Relaxed point defects in KInGe4Se6S4 (C2221)

Each is one defect in a periodic cell, named by the atoms that it adds and removes. Nearby atoms may have rearranged, and its site needn't be the most stable one. Unless it was free, the lattice is the bulk crystal's, which may come from another functional.

K in place of one S atom (Ge16In4K5S15Se24, charge +1), relaxed in r2SCAN+rVV10:
64
Lattice="12.2817 0 0 0 -14.2094 0 6.1409 -7.1047 -10.7052" pbc="T T T"
Se 7.693 -21.249 -10.682
Ge 17.842 -15.92 -10.45
Ge 11.562 -9.006 -10.443
Se 6.927 -17.803 -10.3
Se 12.877 -10.911 -10.347
S 16.612 -11.865 -9.478
Ge 9.568 -6.545 -9.273
Ge 15.429 -13.696 -9.026
Se 10.295 -13.543 -8.987
Se 16.883 -6.674 -8.981
S 10.29 -8.596 -8.653
S 16.649 -15.532 -8.597
K 10.341 -17.056 -8.503
K 6.715 -9.414 -8.297
In 6.291 -19.067 -8.103
In 12.214 -12.013 -8.086
S 14.288 -8.885 -7.56
S 7.79 -15.604 -7.49
Se 8.67 -5.633 -7.294
Ge 15.416 -6.986 -7.19
Se 14.27 -13.247 -7.069
S 14.016 -5.237 -7.139
Ge 9.063 -13.813 -7.047
S 7.836 -12.006 -6.666
K 14.699 -16.494 -6.293
Se 5.39 -17.987 -5.897
Se 11.414 -10.789 -5.948
Ge 12.895 -8.998 -5.809
Ge 6.629 -16.016 -5.63
Se 11.358 -7.241 -5.468
Se 10.579 -14.281 -5.281
Se 4.58 -7.232 -5.335
Se 5.128 -14.273 -5.17
Ge 12.865 -5.475 -5.198
Se 11.651 -3.462 -5.137
Ge 6.63 -12.47 -4.828
Se 5.25 -10.62 -4.711
S 14.01 -9.382 -3.895
S 7.874 -16.501 -3.843
Se 13.871 -14.698 -3.703
Se 7.814 -8.045 -3.648
Ge 2.977 -7.566 -3.604
Ge 9.058 -14.648 -3.481
S 14.192 -5.601 -3.414
S 7.975 -12.735 -3.064
In 12.163 -2.298 -2.833
K 11.973 -12.013 -2.668
K 6.037 -5.092 -2.712
In 5.971 -9.519 -2.447
S 10.28 -5.624 -2.35
S 4.131 -12.695 -2.115
Ge 2.965 -14.573 -1.841
Ge 9.164 -7.505 -1.846
Se 10.328 -15.116 -1.604
Se 4.138 -7.832 -1.607
S 4.171 -2.224 -1.606
S 10.402 -9.321 -1.488
Se 0.882 -3.563 -0.819
Ge 11.643 -5.316 -0.593
Ge 5.247 -12.714 -0.182
Se 0.892 -7.059 -0.204
Se 6.453 -10.682 -0.122
Se 7.705 -7.16 -0.001
Se 6.937 -0.131 -0.043

K in place of one Se atom (Ge16In4K5S16Se23, charge +1), relaxed in r2SCAN+rVV10:
64
Lattice="12.2817 0 0 0 -14.2094 0 6.1409 -7.1047 -10.7052" pbc="T T T"
Se 13.778 -14.209 -10.702
Ge 11.395 -8.494 -10.475
Se 13.045 -10.218 -10.338
Ge 17.768 -15.958 -10.227
Se 6.939 -17.781 -10.091
S 16.534 -11.925 -9.38
Se 10.384 -13.276 -9.203
S 10.301 -19.229 -9.116
Ge 15.339 -13.753 -8.955
Se 16.814 -6.47 -8.887
Ge 8.995 -6.8 -8.849
S 10.197 -8.657 -8.612
S 16.448 -15.63 -8.447
In 12.267 -11.695 -8.263
K 12.292 -16.35 -8.07
In 6.251 -18.957 -7.901
K 6.102 -9.453 -7.933
S 8.104 -15.63 -7.567
S 14.353 -8.565 -7.53
Ge 9.226 -13.713 -7.227
Se 14.061 -13.23 -7.106
Ge 15.518 -6.734 -6.982
Se 7.883 -6.501 -6.857
S 7.988 -11.92 -6.754
S 14.283 -4.895 -6.766
Se 11.483 -10.653 -6.009
Se 5.388 -17.74 -5.815
Ge 12.94 -8.865 -5.802
Ge 6.859 -15.93 -5.728
Se 10.851 -14.15 -5.539
Se 11.467 -7.088 -5.458
Se 5.332 -14.221 -5.254
Se 4.702 -7.153 -5.175
Ge 12.993 -5.376 -4.988
Ge 6.802 -12.44 -4.915
Se 11.523 -3.568 -4.891
Se 5.334 -10.664 -4.694
S 8.155 -16.407 -3.953
S 14.124 -9.38 -3.962
Se 14.043 -14.831 -3.852
Ge 9.385 -14.565 -3.732
Se 7.919 -8.101 -3.592
Ge 3.08 -7.591 -3.482
S 8.214 -12.738 -3.185
S 1.956 -5.674 -3.148
K 12.278 -11.866 -2.769
In 12.393 -2.357 -2.807
K 6.157 -4.965 -2.636
In 6.114 -9.622 -2.434
S 10.307 -5.693 -2.253
S 4.062 -12.664 -2.086
Ge 2.864 -14.523 -1.856
Se 10.682 -14.835 -1.827
Ge 9.195 -7.568 -1.744
S 4.17 -2.091 -1.579
Se 4.229 -8.036 -1.502
S 10.383 -9.401 -1.31
Se 0.782 -3.527 -0.606
Ge 11.625 -5.361 -0.474
Se 6.897 -11.101 -0.356
Ge 5.251 -12.827 -0.216
K 8.273 -14.209 -0.013
Se 0.839 -7.108 -0.005
Se 1.365 -0.005 -0.002

K in place of one Se atom (Ge16In4K5S16Se23, charge +3), loosely relaxed in r2SCAN+rVV10:
64
Lattice="12.2817 0 0 0 -14.2094 0 6.1409 -7.1047 -10.7052" pbc="T T T"
K 7.563 -7.165 -10.693
Ge 11.758 -8.882 -10.556
Se 13.033 -10.81 -10.36
Ge 17.859 -15.976 -10.255
Se 7.089 -17.783 -10.066
S 16.598 -11.927 -9.399
S 10.061 -8.596 -9.103
Se 16.744 -6.337 -9.09
Se 10.258 -13.511 -9.004
S 10.669 -19.057 -8.863
Ge 15.416 -13.767 -8.948
S 16.572 -15.624 -8.447
In 12.208 -11.961 -8.182
K 12.409 -16.18 -8.025
In 6.272 -18.991 -7.932
Ge 10.085 -6.722 -7.867
K 5.717 -9.58 -7.694
S 14.247 -8.659 -7.706
S 7.895 -15.692 -7.311
Ge 15.377 -6.755 -7.266
Se 14.14 -13.327 -7.059
Se 7.868 -6.778 -7.148
S 14.098 -4.934 -7.121
Ge 9.093 -13.817 -7.022
S 7.74 -12.059 -6.686
Se 11.301 -10.604 -6.157
Ge 12.881 -8.934 -5.981
Se 5.4 -17.947 -5.714
Se 11.301 -7.07 -5.65
Ge 6.76 -16.09 -5.454
Se 4.538 -7.152 -5.428
Se 10.677 -14.149 -5.283
Ge 12.902 -5.224 -5.275
Se 5.162 -14.248 -5.041
Se 11.544 -3.364 -5.016
Ge 6.736 -12.379 -4.725
Se 5.136 -10.731 -4.52
S 13.902 -9.253 -4.028
Se 7.995 -7.986 -3.666
Ge 2.956 -7.485 -3.687
S 7.96 -16.379 -3.609
Se 14.021 -14.564 -3.598
Ge 9.233 -14.554 -3.448
S 14.037 -5.611 -3.415
S 8.109 -12.647 -3.007
K 11.934 -11.753 -2.959
Ge 3.936 -14.595 -2.825
In 12.403 -2.325 -2.785
K 6.258 -5.123 -2.683
In 6.06 -9.335 -2.528
S 10.438 -5.7 -2.276
Ge 9.27 -7.55 -1.774
S 4.511 -2.251 -1.806
Se 4.116 -7.783 -1.7
Se 10.589 -14.99 -1.62
S 3.879 -12.737 -1.564
S 10.451 -9.388 -1.322
Se 0.96 -3.548 -0.665
Ge 11.722 -5.346 -0.467
Se 6.861 -10.492 -0.344
Ge 5.596 -12.426 -0.134
Se 7.108 -14.2 -0.008
Se 0.927 -7.11 -0.006
Se 7.74 -7.103 -0.007

K in place of one Se atom (Ge16In4K5S16Se23, charge -1), relaxed in r2SCAN+rVV10:
64
Lattice="12.2817 0 0 0 -14.2094 0 6.1409 -7.1047 -10.7052" pbc="T T T"
Se 13.864 -14.203 -10.699
Ge 17.821 -15.961 -10.339
Se 6.941 -17.81 -10.161
Se 12.923 -10.667 -10.197
Ge 11.544 -8.588 -10.064
S 10.559 -19.383 -9.268
S 16.632 -11.988 -9.21
Se 10.36 -13.455 -9.098
Ge 15.383 -13.821 -8.923
Ge 9.146 -6.816 -8.876
Se 16.793 -6.472 -8.936
S 16.528 -15.707 -8.54
S 9.845 -8.895 -8.476
K 12.032 -16.492 -8.226
In 12.287 -11.94 -8.103
K 6.525 -9.322 -8.05
In 6.228 -18.92 -7.934
S 14.304 -8.639 -7.559
S 7.999 -15.736 -7.449
Ge 9.155 -13.837 -7.165
Ge 15.44 -6.763 -7.076
Se 14.068 -13.565 -7.043
Se 7.972 -6.291 -6.918
S 14.179 -4.931 -6.892
S 7.932 -12.029 -6.754
Se 11.577 -10.816 -5.853
Se 5.321 -17.769 -5.781
Ge 12.879 -8.896 -5.821
Ge 6.751 -15.94 -5.605
Se 11.375 -7.119 -5.55
Se 10.775 -14.214 -5.471
Se 4.621 -7.088 -5.251
Se 5.251 -14.195 -5.145
Ge 12.874 -5.367 -5.108
Ge 6.754 -12.414 -4.877
Se 11.457 -3.529 -4.929
Se 5.445 -10.496 -4.847
S 14.068 -9.271 -3.951
S 8.065 -16.38 -3.825
Se 14.133 -14.993 -3.798
Se 7.93 -7.728 -3.662
Ge 9.316 -14.538 -3.644
Ge 3.01 -7.46 -3.546
S 14.126 -5.568 -3.269
S 8.173 -12.677 -3.135
In 12.397 -2.38 -2.793
K 12.682 -11.99 -2.664
In 6.141 -9.352 -2.599
K 5.918 -4.838 -2.494
S 3.797 -12.465 -2.187
S 10.374 -5.578 -2.155
Se 10.693 -14.82 -1.798
Ge 3.009 -14.51 -1.82
Ge 9.238 -7.472 -1.777
Se 4.21 -7.835 -1.61
S 10.49 -9.299 -1.487
S 4.335 -2.012 -1.415
Ge 5.524 -12.771 -0.622
Se 0.807 -3.486 -0.553
Se 6.795 -10.625 -0.516
Ge 11.677 -5.326 -0.363
Se 1.436 -14.19 -0.001
Se 0.904 -7.091 -0.001
K 8.174 -0.21 -0.007

K in place of one Se atom (Ge16In4K5S16Se23, charge -3), loosely relaxed in r2SCAN+rVV10:
64
Lattice="12.2817 0 0 0 -14.2094 0 6.1409 -7.1047 -10.7052" pbc="T T T"
Ge 17.939 -15.926 -10.417
Se 7.097 -17.737 -10.164
Se 12.796 -10.813 -10.144
Ge 11.466 -8.696 -9.942
S 16.652 -11.946 -9.354
Se 10.146 -13.386 -9.1
Se 16.566 -6.244 -9.141
S 10.57 -19.494 -9.041
Ge 15.458 -13.819 -9.029
Ge 9.088 -6.886 -8.827
S 16.662 -15.663 -8.626
S 9.725 -8.978 -8.387
K 11.632 -16.423 -8.094
In 12.189 -12.145 -8.051
In 6.142 -18.878 -8.026
K 6.476 -9.535 -7.999
S 14.233 -8.54 -7.649
Se 14.078 -13.738 -7.188
Ge 15.342 -6.638 -7.22
S 8.167 -15.785 -7.143
Se 7.752 -6.385 -6.972
Ge 9.324 -13.85 -6.935
S 14.072 -4.831 -6.932
S 8.04 -12.065 -6.477
Se 5.251 -17.756 -5.858
Se 11.674 -10.8 -5.85
Ge 12.875 -8.831 -5.869
Se 11.244 -14.088 -5.639
Se 4.589 -7.082 -5.458
Se 11.377 -7.056 -5.529
Ge 6.826 -16.076 -5.346
Se 5.328 -14.255 -5.115
Ge 12.845 -5.263 -5.1
Se 11.418 -3.441 -4.912
Se 5.34 -10.555 -4.781
Ge 6.749 -12.427 -4.655
S 14.084 -9.172 -4
Se 14.275 -14.907 -3.761
Ge 9.104 -14.434 -3.839
Se 7.99 -7.906 -3.728
Ge 3.054 -7.37 -3.665
S 7.868 -2.431 -3.479
S 1.911 -5.473 -3.329
S 7.941 -12.527 -2.809
In 12.31 -2.113 -2.85
K 12.731 -11.976 -2.742
In 6.143 -9.43 -2.572
K 5.962 -4.861 -2.631
S 10.434 -5.616 -2.295
Se 10.67 -14.557 -1.966
S 4.076 -12.548 -1.956
Ge 9.314 -7.517 -1.878
Ge 3.125 -14.527 -1.743
Se 4.274 -7.706 -1.738
S 10.593 -9.325 -1.543
S 4.334 -2.109 -1.334
Se 0.742 -3.38 -0.653
Ge 11.714 -5.283 -0.501
K 8.151 -0.976 -0.39
Ge 5.776 -12.763 -0.325
Se 6.587 -10.401 -0.277
Se 7.816 -7.066 -0.124
Se 0.972 -7.017 -0.075
Se 1.459 -14.199 -0.008

K in place of one Se atom (Ge16In4K5S16Se23, charge +2, atomic moments summing to 0.7 μB), loosely relaxed in r2SCAN+rVV10:
64
Lattice="12.2817 0 0 0 -14.2094 0 6.1409 -7.1047 -10.7052" pbc="T T T"
Se 13.886 -14.225 -10.686
K 7.54 -7.39 -10.615
Ge 11.608 -8.916 -10.514
Ge 17.881 -16.002 -10.315
Se 13.098 -10.702 -10.295
Se 7.097 -17.822 -10.153
S 16.625 -11.958 -9.388
Se 10.377 -13.478 -9.055
Se 16.749 -6.343 -9.117
Ge 15.448 -13.801 -8.946
S 10.04 -8.632 -8.91
S 10.724 -19.049 -8.67
S 16.602 -15.674 -8.503
In 12.31 -11.958 -8.172
In 6.3 -18.997 -7.99
K 12.419 -16.176 -7.988
Ge 10.072 -6.723 -7.751
S 14.241 -8.599 -7.731
K 5.713 -9.595 -7.637
S 8.082 -15.695 -7.459
Ge 15.41 -6.728 -7.264
Ge 9.181 -13.78 -7.088
S 14.118 -4.919 -7.099
Se 14.205 -13.366 -7.035
Se 7.852 -6.735 -7.038
S 7.913 -11.963 -6.733
Se 11.407 -10.656 -6.106
Ge 12.929 -8.934 -5.973
Se 5.439 -17.874 -5.826
Ge 6.812 -16.005 -5.662
Se 11.338 -7.097 -5.567
Se 5.283 -14.2 -5.355
Se 4.58 -7.118 -5.431
Se 10.727 -14.146 -5.31
Ge 12.915 -5.226 -5.258
Se 11.524 -3.394 -5.019
Ge 6.784 -12.412 -4.847
Se 5.142 -10.803 -4.516
S 13.991 -9.27 -4.046
S 7.95 -16.364 -3.775
Ge 2.999 -7.476 -3.693
Se 7.931 -7.97 -3.641
Ge 9.229 -14.561 -3.505
Se 13.987 -14.541 -3.549
S 14.071 -5.609 -3.409
S 8.126 -12.647 -3.088
K 12.014 -11.813 -2.896
In 12.394 -2.275 -2.817
Ge 3.951 -14.523 -2.704
K 6.148 -4.976 -2.618
In 6.041 -9.4 -2.52
S 10.383 -5.695 -2.275
Ge 9.24 -7.56 -1.773
Se 4.14 -7.782 -1.701
Se 10.498 -15.052 -1.63
S 4.103 -2.295 -1.531
S 10.452 -9.393 -1.379
S 3.576 -12.648 -1.312
Se 0.939 -3.583 -0.719
Ge 11.703 -5.361 -0.493
Se 6.777 -10.533 -0.309
Se 6.891 -14.194 -0.141
Ge 5.39 -12.393 -0.071
Se 0.927 -7.118 -0.066

K in place of one Se atom (Ge16In4K5S16Se23, charge -2, atomic moments summing to 0.7 μB), loosely relaxed in r2SCAN+rVV10:
64
Lattice="12.2817 0 0 0 -14.2094 0 6.1409 -7.1047 -10.7052" pbc="T T T"
Ge 17.89 -15.935 -10.37
Se 12.853 -10.803 -10.169
Se 7.058 -17.746 -10.149
Ge 11.449 -8.735 -10.045
S 16.605 -11.981 -9.271
S 10.624 -19.52 -9.073
Se 10.223 -13.343 -9.134
Se 16.562 -6.263 -9.109
Ge 15.395 -13.845 -8.979
Ge 9.133 -6.906 -8.845
S 16.596 -15.691 -8.578
S 9.768 -9 -8.427
K 11.669 -16.461 -8.134
In 6.16 -18.924 -8.015
In 12.231 -12.049 -8.049
K 6.409 -9.418 -8.005
S 14.197 -8.53 -7.63
S 8.094 -15.73 -7.295
Ge 15.319 -6.634 -7.193
Ge 9.219 -13.793 -7.083
Se 14.057 -13.689 -7.107
Se 7.817 -6.388 -6.978
S 14.062 -4.819 -6.912
S 7.96 -12.011 -6.609
Se 5.314 -17.783 -5.824
Se 11.642 -10.794 -5.83
Ge 12.86 -8.825 -5.835
Se 10.991 -14.118 -5.577
Ge 6.821 -16.022 -5.464
Se 11.348 -7.067 -5.489
Se 4.574 -7.056 -5.434
Se 5.327 -14.23 -5.142
Ge 12.831 -5.278 -5.089
Se 11.403 -3.456 -4.895
Se 5.32 -10.544 -4.777
Ge 6.747 -12.393 -4.745
S 14.087 -9.169 -3.982
Se 14.256 -14.947 -3.775
Ge 9.222 -14.421 -3.771
Se 7.96 -7.866 -3.704
S 8.006 -16.501 -3.628
Ge 3.038 -7.352 -3.643
S 14.155 -5.472 -3.302
S 8.062 -12.52 -2.964
In 12.351 -2.196 -2.819
K 12.855 -11.955 -2.685
In 6.113 -9.405 -2.566
K 6.102 -4.862 -2.635
S 10.385 -5.605 -2.228
S 4.149 -12.638 -1.986
Se 10.737 -14.569 -1.936
Ge 3.139 -14.587 -1.771
Ge 9.273 -7.516 -1.838
Se 4.265 -7.685 -1.72
S 10.556 -9.316 -1.507
S 4.287 -2.22 -1.385
Se 0.698 -3.394 -0.579
Ge 11.664 -5.298 -0.428
Ge 5.82 -12.825 -0.329
Se 6.677 -10.465 -0.345
K 8.249 -0.961 -0.269
Se 7.764 -7.084 -0.075
Se 1.497 -14.197 -0.025
Se 0.927 -7.029 -0.027

K in place of one In atom (Ge16In3K5S16Se24, charge -2), relaxed in r2SCAN+rVV10:
64
Lattice="12.2817 0 0 0 -14.2094 0 6.1409 -7.1047 -10.7052" pbc="T T T"
Se 7.778 -7.129 -10.658
Ge 18.038 -15.965 -10.643
Se 13.227 -7.106 -10.636
Ge 11.74 -8.922 -10.378
Se 13.061 -10.85 -10.236
S 16.603 -12.03 -9.215
Se 16.532 -6.817 -9.187
S 10.499 -19.263 -9.034
Ge 15.487 -13.947 -8.954
Se 10.394 -13.627 -9.004
S 16.701 -15.807 -8.779
Ge 9.238 -6.908 -8.765
S 10.4 -8.829 -8.624
K 6.148 -18.756 -8.032
K 12.24 -16.455 -8.038
In 12.279 -12.03 -8.031
K 6.106 -9.347 -8.036
S 14.16 -8.815 -7.442
S 7.864 -15.815 -7.289
Ge 15.318 -6.89 -7.299
Ge 9.061 -13.941 -7.114
Se 14.141 -13.666 -7.072
S 14.064 -5.039 -7.015
S 7.942 -12.028 -6.853
Se 8.001 -6.855 -6.893
Se 11.51 -10.855 -5.821
Ge 12.821 -8.92 -5.687
Ge 6.539 -15.973 -5.415
Se 10.653 -14.24 -5.369
Se 4.5 -7.125 -5.405
Se 11.344 -7.099 -5.427
Se 5.081 -17.683 -5.333
Se 5.208 -14.042 -5.24
Ge 12.896 -5.35 -5.124
Ge 6.771 -12.337 -4.952
Se 11.556 -3.433 -4.947
Se 5.412 -10.453 -4.817
S 13.972 -9.231 -3.784
Se 14.197 -14.825 -3.704
Se 7.876 -7.72 -3.684
S 7.88 -16.241 -3.626
Ge 2.998 -7.438 -3.605
Ge 9.19 -14.47 -3.51
S 14.178 -5.506 -3.308
S 8.147 -12.512 -3.192
In 12.336 -2.202 -2.78
K 12.33 -12.034 -2.72
In 6.102 -9.312 -2.579
K 6.091 -4.944 -2.62
S 10.281 -5.414 -2.168
S 4.244 -12.605 -2.035
Ge 9.238 -7.372 -1.855
Se 10.555 -14.828 -1.682
Ge 3.144 -14.537 -1.748
S 10.561 -9.134 -1.729
Se 4.224 -7.746 -1.647
S 4.451 -2.124 -1.58
Se 0.726 -3.342 -0.534
Se 6.872 -10.545 -0.403
Ge 11.649 -5.228 -0.404
Ge 5.53 -12.462 -0.219
Se 0.94 -6.924 -0.107
Se 1.082 -10.564 -0.014
Se 7.77 -7.143 -0.004

K in place of one In atom (Ge16In3K5S16Se24, charge -1, atomic moments summing to 0.6 μB), relaxed in r2SCAN+rVV10:
64
Lattice="12.2817 0 0 0 -14.2094 0 6.1409 -7.1047 -10.7052" pbc="T T T"
Ge 18.024 -15.96 -10.672
Se 13.249 -7.111 -10.66
Se 7.768 -7.116 -10.638
Ge 11.753 -8.92 -10.363
Se 13.071 -10.842 -10.22
S 16.602 -12.04 -9.246
Se 16.663 -6.818 -9.085
S 10.524 -19.263 -9.007
Ge 15.485 -13.955 -8.98
Se 10.373 -13.62 -8.997
S 16.702 -15.818 -8.804
Ge 9.265 -6.903 -8.791
S 10.424 -8.808 -8.593
K 6.186 -18.613 -8.031
K 12.225 -16.416 -8.038
In 12.28 -12.05 -8.034
K 6.101 -9.496 -8.033
S 14.146 -8.794 -7.474
S 7.86 -15.81 -7.265
Ge 15.302 -6.884 -7.26
Ge 9.062 -13.936 -7.092
Se 14.155 -13.673 -7.088
Se 7.898 -6.876 -6.968
S 14.048 -5.037 -7.033
S 7.934 -12.031 -6.822
Se 11.503 -10.845 -5.844
Ge 12.812 -8.914 -5.709
Ge 6.542 -15.97 -5.391
Se 4.513 -7.12 -5.408
Se 11.321 -7.102 -5.405
Se 5.068 -17.683 -5.313
Se 10.651 -14.235 -5.342
Se 5.195 -14.055 -5.219
Ge 12.882 -5.347 -5.132
Se 11.561 -3.422 -4.953
Ge 6.757 -12.348 -4.929
Se 5.382 -10.476 -4.796
S 13.974 -9.239 -3.816
Se 14.199 -14.819 -3.684
Se 7.86 -7.713 -3.708
S 7.881 -16.249 -3.606
Ge 2.991 -7.442 -3.618
Ge 9.182 -14.469 -3.485
S 14.179 -5.506 -3.328
S 8.132 -12.515 -3.171
K 12.317 -12.024 -2.767
In 12.334 -2.204 -2.77
In 6.1 -9.322 -2.584
K 6.088 -4.932 -2.586
S 10.296 -5.418 -2.196
S 4.246 -12.605 -2.008
Ge 9.245 -7.369 -1.886
S 10.555 -9.144 -1.758
Se 10.556 -14.823 -1.656
Ge 3.146 -14.537 -1.731
Se 4.212 -7.76 -1.66
S 4.437 -2.132 -1.545
Se 0.75 -3.364 -0.551
Se 6.876 -10.534 -0.391
Ge 11.656 -5.238 -0.426
Ge 5.55 -12.457 -0.208
Se 1.106 -10.55 -0.058
Se 0.946 -6.937 -0.128
Se 7.771 -7.142 -0.036

Ge in place of one S atom (Ge17In4K4S15Se24, charge -2), loosely relaxed in r2SCAN+rVV10:
64
Lattice="12.2817 0 0 0 -14.2094 0 6.1409 -7.1047 -10.7052" pbc="T T T"
Se 7.635 -21.259 -10.679
Ge 17.877 -15.984 -10.492
Se 13.194 -7.081 -10.544
Se 6.977 -17.823 -10.272
Se 13.185 -10.728 -10.204
Ge 11.708 -8.862 -9.91
S 10.335 -18.999 -9.266
S 16.636 -12.122 -9.224
Se 10.471 -13.564 -9.104
Se 16.538 -6.308 -9.072
Ge 15.42 -13.971 -8.991
Ge 9.213 -6.744 -8.845
S 16.582 -15.84 -8.684
In 6.044 -18.916 -8.076
In 12.428 -12.071 -8.148
K 12.255 -16.613 -7.972
K 6.05 -9.141 -7.998
Ge 10.085 -8.915 -7.985
S 8.042 -15.742 -7.529
S 14.437 -8.7 -7.48
Ge 9.184 -13.84 -7.196
Se 14.138 -13.758 -7.085
Ge 15.304 -6.641 -7.117
Se 7.862 -6.149 -7.002
S 7.937 -12.012 -6.913
S 14.042 -4.913 -6.714
Se 11.115 -7.395 -6.313
Se 5.24 -17.73 -5.878
Se 11.806 -10.972 -5.886
Ge 12.866 -8.867 -5.899
Ge 6.719 -15.95 -5.734
Se 5.221 -14.169 -5.418
Se 10.69 -14.224 -5.41
Se 4.598 -7.085 -5.341
Ge 6.737 -12.421 -5.053
Se 5.348 -10.562 -4.882
Se 11.546 -3.461 -4.814
Ge 12.828 -5.556 -4.714
S 7.902 -16.362 -3.869
S 13.77 -8.855 -3.834
Se 7.924 -7.78 -3.724
Se 14.283 -15.029 -3.619
Ge 9.178 -14.55 -3.601
Ge 3.052 -7.248 -3.525
S 8.051 -12.646 -3.264
S 2.34 -5.218 -3.09
K 12.654 -12.051 -2.72
In 6.133 -9.401 -2.676
In 12.282 -2.247 -2.718
K 5.792 -4.82 -2.643
S 10.387 -5.58 -2.226
S 4.28 -12.782 -2.1
Ge 9.26 -7.479 -1.866
Se 10.486 -14.78 -1.711
Ge 3.131 -14.654 -1.62
S 10.495 -9.319 -1.609
Se 4.236 -7.972 -1.645
S 4.327 -2.238 -1.106
Se 6.961 -10.616 -0.524
Ge 11.677 -5.323 -0.409
Se 0.633 -3.36 -0.436
Ge 5.528 -12.455 -0.263
Se 7.742 -7.152 -0.068
Se 0.932 -7.083 -0.137

Ge in place of one S atom (Ge17In4K4S15Se24, charge -1, atomic moments summing to 0.6 μB), relaxed in r2SCAN+rVV10:
64
Lattice="12.2817 0 0 0 -14.2094 0 6.1409 -7.1047 -10.7052" pbc="T T T"
Se 7.664 -7.113 -10.605
Ge 17.852 -16.009 -10.511
Se 13.211 -7.052 -10.542
Se 6.964 -17.845 -10.275
Se 13.255 -10.71 -10.147
Ge 11.789 -8.85 -9.85
S 10.351 -18.985 -9.246
S 16.655 -12.137 -9.239
Se 10.444 -13.473 -9.103
Se 16.575 -6.347 -9.081
Ge 15.415 -13.965 -8.979
Ge 9.234 -6.706 -8.79
S 16.562 -15.85 -8.7
In 6.074 -18.925 -8.066
K 12.166 -16.481 -8.094
In 12.443 -12.065 -8.119
K 6.078 -9.174 -8.015
Ge 10.176 -8.833 -7.921
S 8.04 -15.703 -7.552
S 14.373 -8.7 -7.478
Ge 9.174 -13.803 -7.189
Ge 15.305 -6.672 -7.166
Se 14.14 -13.756 -7.061
S 7.957 -11.961 -6.871
Se 7.875 -6.149 -6.944
S 14.037 -4.885 -6.905
Se 11.178 -7.345 -6.012
Se 5.247 -17.731 -5.891
Ge 6.712 -15.931 -5.764
Se 11.78 -10.981 -5.844
Ge 12.906 -8.932 -5.805
Se 10.691 -14.213 -5.404
Se 5.237 -14.136 -5.434
Se 4.552 -7.031 -5.357
Ge 6.736 -12.381 -5.025
Ge 12.814 -5.401 -5.028
Se 5.308 -10.545 -4.853
Se 11.456 -3.464 -4.9
S 7.899 -16.347 -3.901
S 13.87 -9.005 -3.787
Se 7.9 -7.766 -3.744
Se 14.324 -15.134 -3.593
Ge 9.166 -14.536 -3.602
Ge 3.01 -7.286 -3.565
S 8.046 -12.635 -3.233
S 2.022 -5.329 -3.247
K 12.686 -12.165 -2.669
In 6.095 -9.349 -2.675
In 12.283 -2.302 -2.736
K 5.98 -4.769 -2.604
S 10.385 -5.608 -2.244
S 4.249 -12.845 -2.078
Ge 9.239 -7.496 -1.882
Se 10.486 -14.855 -1.728
Se 4.258 -7.779 -1.666
Ge 3.138 -14.732 -1.568
S 10.477 -9.333 -1.632
S 4.359 -2.278 -0.995
Se 6.904 -10.584 -0.539
Se 0.667 -3.425 -0.475
Ge 11.677 -5.367 -0.428
Ge 5.511 -12.45 -0.267
Se 0.929 -7.124 -0.144
Se 7.744 -7.135 -0.069

Ge in place of one Se atom (Ge17In4K4S16Se23, charge -2), loosely relaxed in r2SCAN+rVV10:
64
Lattice="12.2817 0 0 0 -14.2094 0 6.1409 -7.1047 -10.7052" pbc="T T T"
Se 7.11 -14.154 -10.676
Ge 11.641 -8.933 -10.46
Ge 17.927 -15.953 -10.3
Se 12.79 -10.996 -10.263
Se 7.134 -17.736 -10.123
S 16.627 -11.975 -9.268
Se 16.645 -20.241 -9.232
S 10.525 -19.229 -9.024
Ge 15.411 -13.821 -8.939
Se 10.379 -13.59 -8.939
Ge 9.271 -6.843 -8.884
S 10.212 -8.838 -8.67
S 16.59 -15.687 -8.523
S 13.762 -7.962 -8.476
K 6.032 -9.233 -8.127
In 6.254 -18.994 -7.999
K 12.202 -16.389 -7.987
In 12.175 -11.908 -7.934
Ge 15.124 -6.508 -7.532
S 8.012 -15.773 -7.35
Se 14.108 -13.519 -7.057
Ge 9.132 -13.866 -7.024
Se 7.919 -6.535 -7.009
S 14.1 -4.64 -6.861
S 7.885 -12.045 -6.727
Se 5.347 -17.883 -5.811
Se 11.459 -10.735 -5.792
Ge 13.265 -9.048 -5.804
Se 4.182 -7.358 -5.71
Ge 6.685 -15.996 -5.574
Se 11.523 -7.22 -5.463
Se 5.184 -14.217 -5.234
Se 10.658 -14.222 -5.239
Ge 12.859 -5.377 -5.094
Ge 6.709 -12.459 -4.86
Se 5.353 -10.566 -4.756
Se 11.477 -3.486 -4.836
S 7.888 -16.431 -3.725
Se 14.113 -14.746 -3.692
Se 8.067 -7.945 -3.674
Ge 2.923 -7.523 -3.609
S 13.905 -9.256 -3.467
Ge 9.167 -14.622 -3.447
S 1.987 -5.498 -3.341
S 8.02 -12.728 -3.057
K 6.244 -4.973 -2.767
K 12.285 -11.976 -2.656
In 12.373 -2.259 -2.743
In 6.129 -9.371 -2.56
S 10.448 -5.633 -2.195
S 4.361 -12.668 -1.97
Ge 3.16 -14.528 -1.785
Se 4.414 -7.562 -1.802
Ge 9.336 -7.536 -1.789
Se 10.506 -15.003 -1.603
S 4.263 -2.24 -1.624
S 10.562 -9.354 -1.407
Se 0.843 -3.457 -0.541
Se 6.848 -10.515 -0.362
Ge 11.727 -5.315 -0.392
Ge 5.722 -12.609 -0.119
Se 1.594 -14.149 -0.016
Se 7.786 -7.121 -0.036
Ge 7.411 -0.264 -0.04
